Relaxed structures: P-6m2 TaN(11-20) on I4/mcm W5Si3(100)

7 cells of TaN(11-20) on 2 of W5Si3(100), with [1-100] along [001]; the film is strained by −3.0% and −4.8% in the plane and +1.8% along its normal. The learned potential PET-MAD placed the film on the substrate, for up to three pairs of terminations. DFT then relaxed up to 6 Å on each side of the interface, with the rest of the substrate held and the rest of the film rigid, and the same atoms of each slab alone.

The interface (56 N, 36 Si, 56 Ta and 60 W atoms), relaxed in r2SCAN+rVV10:
208
Lattice="4.9253 0 0 0 19.1909 0 0 0 40.32" pbc="T T F"
W 0.003 4.175 6.899
W 2.465 5.421 6.897
W 0.003 13.771 6.899
W 2.465 15.016 6.897
Si 2.465 2.991 7.543
Si 0.006 6.6 7.54
Si 2.465 12.586 7.543
Si 0.006 16.195 7.54
W 0.003 2.219 8.567
W 2.463 7.379 8.568
W 0.003 11.815 8.567
W 2.463 16.975 8.568
Si 1.23 0.002 8.919
Si 3.694 0.003 8.921
Si 1.23 9.598 8.919
Si 3.694 9.598 8.921
W 1.234 4.798 9.285
W 3.696 4.795 9.284
W 1.234 14.394 9.285
W 3.696 14.391 9.284
W 2.462 2.121 9.933
W 0.001 7.479 9.928
W 2.462 11.717 9.933
W 0.001 17.074 9.928
Si 0.002 3.16 10.877
Si 2.467 6.436 10.877
Si 0.002 12.755 10.877
Si 2.467 16.031 10.877
W 4.923 0.663 11.284
W 2.464 8.934 11.281
W 4.923 10.258 11.284
W 2.464 18.529 11.281
W 2.463 4.06 11.879
W 0.002 5.538 11.874
W 2.463 13.655 11.879
W 0.002 15.133 11.874
Si 2.463 1.61 12.394
Si 0 7.986 12.394
Si 2.463 11.205 12.394
Si 0 17.581 12.394
W 0 2.653 13.279
W 2.463 6.943 13.279
W 0 12.248 13.279
W 2.463 16.538 13.279
W 1.231 0 14.004
W 3.694 0 14.004
Si 1.231 4.798 14.004
Si 3.694 4.798 14.004
W 1.231 9.595 14.004
W 3.694 9.595 14.004
Si 1.231 14.393 14.004
Si 3.694 14.393 14.004
W 2.463 2.653 14.729
W 0 6.943 14.729
W 2.463 12.248 14.729
W 0 16.538 14.729
Si 0.001 1.603 15.61
Si 2.466 7.993 15.624
Si 4.922 11.19 15.607
Si 2.464 17.59 15.608
W 2.463 5.561 16.136
W 0.001 13.623 16.148
W 2.454 15.145 16.115
W 0.006 4.04 16.167
W 2.473 0.676 16.714
W 0.004 8.933 16.721
W 2.455 10.266 16.715
W 0.011 18.519 16.711
Si 0.014 6.453 17.124
Si 2.434 12.759 17.15
Si 0.006 16.034 17.113
Si 2.444 3.187 17.17
W 0.002 2.11 18.078
W 2.463 7.457 18.118
W 4.921 11.69 18.073
W 2.459 17.058 18.072
W 3.699 4.864 18.71
W 1.228 14.434 18.718
W 3.693 14.408 18.66
W 1.236 4.882 18.76
Si 1.215 9.532 19.105
Si 3.7 9.542 19.079
Si 1.226 19.141 19.066
Si 3.71 19.13 19.068
W 2.486 2.089 19.422
W 2.456 11.685 19.409
W 0.008 16.938 19.449
W 4.903 7.353 19.468
Si 0.048 3.156 20.389
Si 0.06 12.702 20.398
Si 2.462 16.265 20.486
Si 2.438 6.7 20.656
W 2.533 4.086 20.961
W 2.544 13.69 20.972
W 4.761 15.047 21.305
W 4.751 5.457 21.491
Ta 1.822 8.394 23.022
Ta 1.844 11.167 23.009
Ta 1.885 16.589 23.034
Ta 1.809 0.141 23.108
N 0.279 1.512 23.223
Ta 1.796 2.904 23.155
Ta 1.985 5.637 23.153
N 0.306 6.934 23.16
N 0.319 9.76 23.177
N 0.336 17.988 23.246
N 0.342 4.334 23.325
N 0.29 12.448 23.343
Ta 1.785 13.856 23.33
N 0.269 15.26 23.265
Ta 4.394 8.385 24.542
N 2.719 9.749 24.513
Ta 4.383 0.159 24.584
N 2.722 1.522 24.573
Ta 4.37 2.897 24.605
N 2.728 4.263 24.643
Ta 4.404 5.654 24.618
N 2.746 7.044 24.583
Ta 4.385 11.104 24.588
N 2.722 12.458 24.645
Ta 4.342 13.853 24.635
N 2.722 15.261 24.646
Ta 4.378 16.624 24.582
N 2.725 17.98 24.56
Ta 1.908 0.158 26.091
N 0.237 1.533 26.106
Ta 1.906 2.897 26.121
N 0.249 4.27 26.129
Ta 1.921 5.648 26.129
N 0.256 7.023 26.102
Ta 1.916 8.385 26.07
N 0.243 9.739 26.091
Ta 1.907 11.111 26.104
N 0.234 12.483 26.133
N 0.236 15.241 26.121
Ta 1.909 16.614 26.109
N 0.242 17.978 26.105
Ta 1.89 13.861 26.162
Ta 4.363 0.158 27.602
N 2.708 1.525 27.608
Ta 4.364 2.899 27.609
N 2.712 4.271 27.618
Ta 4.372 5.644 27.609
N 2.713 7.018 27.607
Ta 4.368 8.381 27.593
N 2.709 9.747 27.6
Ta 4.363 11.116 27.604
N 2.706 12.483 27.619
Ta 4.36 13.863 27.619
N 2.706 15.242 27.619
Ta 4.365 16.609 27.604
N 2.708 17.98 27.605
Ta 1.899 0.157 29.113
N 0.25 1.527 29.111
Ta 1.899 2.899 29.113
N 0.25 4.269 29.111
Ta 1.899 5.64 29.113
N 0.25 7.01 29.111
Ta 1.899 8.382 29.113
N 0.25 9.752 29.111
Ta 1.899 11.123 29.113
N 0.25 12.493 29.111
Ta 1.899 13.865 29.113
N 0.25 15.235 29.111
Ta 1.899 16.606 29.113
N 0.25 17.977 29.111
Ta 4.358 0.156 30.596
N 2.706 1.527 30.59
Ta 4.358 2.898 30.596
N 2.706 4.268 30.59
Ta 4.358 5.64 30.596
N 2.706 7.01 30.59
Ta 4.358 8.381 30.596
N 2.706 9.752 30.59
Ta 4.358 11.123 30.596
N 2.706 12.493 30.59
Ta 4.358 13.864 30.596
N 2.706 15.235 30.59
Ta 4.358 16.606 30.596
N 2.706 17.976 30.59
Ta 1.914 0.158 32.11
N 0.242 1.526 32.115
Ta 1.914 2.899 32.11
N 0.242 4.267 32.115
Ta 1.914 5.641 32.11
N 0.242 7.009 32.115
Ta 1.914 8.382 32.11
N 0.242 9.75 32.115
Ta 1.914 11.124 32.11
N 0.242 12.492 32.115
Ta 1.914 13.866 32.11
N 0.242 15.233 32.115
Ta 1.914 16.607 32.11
N 0.242 17.975 32.115
Ta 4.268 0.157 33.532
N 2.761 1.527 33.468
Ta 4.268 2.899 33.532
N 2.761 4.269 33.468
Ta 4.268 5.641 33.532
N 2.761 7.011 33.468
Ta 4.268 8.382 33.532
N 2.761 9.752 33.468
Ta 4.268 11.124 33.532
N 2.761 12.494 33.468
Ta 4.268 13.865 33.532
N 2.761 15.235 33.468
Ta 4.268 16.607 33.532
N 2.761 17.977 33.468

The strained slab of P-6m2 TaN(11-20) alone (56 N and 56 Ta atoms), relaxed in r2SCAN+rVV10:
112
Lattice="4.9253 0 0 0 19.1909 0 0 0 24" pbc="T T F"
Ta 1.829 0.129 6.799
Ta 1.829 2.87 6.799
Ta 1.829 5.612 6.799
Ta 1.829 8.353 6.799
Ta 1.829 11.095 6.799
Ta 1.829 13.836 6.799
Ta 1.829 16.578 6.799
N 0.329 1.499 6.869
N 0.329 4.241 6.869
N 0.329 6.982 6.869
N 0.329 9.724 6.869
N 0.329 12.466 6.869
N 0.329 15.207 6.869
N 0.329 17.949 6.869
Ta 4.386 0.129 8.231
N 2.729 1.499 8.233
Ta 4.386 2.87 8.231
N 2.729 4.241 8.233
Ta 4.386 5.612 8.231
N 2.729 6.982 8.233
Ta 4.386 8.353 8.231
N 2.729 9.724 8.233
Ta 4.386 11.095 8.231
N 2.729 12.466 8.233
Ta 4.386 13.836 8.231
N 2.729 15.207 8.233
Ta 4.386 16.578 8.231
N 2.729 17.949 8.233
Ta 1.91 0.129 9.744
N 0.242 1.499 9.745
Ta 1.91 2.87 9.744
N 0.242 4.241 9.745
Ta 1.91 5.612 9.744
N 0.242 6.982 9.745
Ta 1.91 8.353 9.744
N 0.242 9.724 9.745
Ta 1.91 11.095 9.744
N 0.242 12.466 9.745
Ta 1.91 13.836 9.744
N 0.242 15.207 9.745
Ta 1.91 16.578 9.744
N 0.242 17.949 9.745
Ta 4.366 0.129 11.24
N 2.712 1.499 11.245
Ta 4.366 2.87 11.24
N 2.712 4.241 11.245
Ta 4.366 5.612 11.24
N 2.712 6.982 11.245
Ta 4.366 8.353 11.24
N 2.712 9.724 11.245
Ta 4.366 11.095 11.24
N 2.712 12.466 11.245
Ta 4.366 13.836 11.24
N 2.712 15.207 11.245
Ta 4.366 16.578 11.24
N 2.712 17.949 11.245
Ta 1.902 0.129 12.747
N 0.253 1.499 12.744
Ta 1.902 2.87 12.747
N 0.253 4.24 12.744
Ta 1.902 5.612 12.747
N 0.253 6.982 12.744
Ta 1.902 8.353 12.747
N 0.253 9.724 12.744
Ta 1.902 11.095 12.747
N 0.253 12.465 12.744
Ta 1.902 13.836 12.747
N 0.253 15.207 12.744
Ta 1.902 16.578 12.747
N 0.253 17.948 12.744
Ta 4.361 0.128 14.229
N 2.708 1.499 14.224
Ta 4.361 2.87 14.229
N 2.708 4.24 14.224
Ta 4.361 5.611 14.229
N 2.708 6.982 14.224
Ta 4.361 8.353 14.229
N 2.708 9.723 14.224
Ta 4.361 11.094 14.229
N 2.708 12.465 14.224
Ta 4.361 13.836 14.229
N 2.708 15.206 14.224
Ta 4.361 16.578 14.229
N 2.708 17.948 14.224
Ta 1.917 0.13 15.744
N 0.245 1.497 15.748
Ta 1.917 2.871 15.744
N 0.245 4.239 15.748
Ta 1.917 5.613 15.744
N 0.245 6.98 15.748
Ta 1.917 8.354 15.744
N 0.245 9.722 15.748
Ta 1.917 11.096 15.744
N 0.245 12.464 15.748
Ta 1.917 13.837 15.744
N 0.245 15.205 15.748
Ta 1.917 16.579 15.744
N 0.245 17.947 15.748
N 2.764 1.499 17.101
N 2.764 4.241 17.101
N 2.764 6.982 17.101
N 2.764 9.724 17.101
N 2.764 12.465 17.101
N 2.764 15.207 17.101
N 2.764 17.948 17.101
Ta 4.27 0.129 17.166
Ta 4.27 2.871 17.166
Ta 4.27 5.612 17.166
Ta 4.27 8.354 17.166
Ta 4.27 11.095 17.166
Ta 4.27 13.837 17.166
Ta 4.27 16.578 17.166
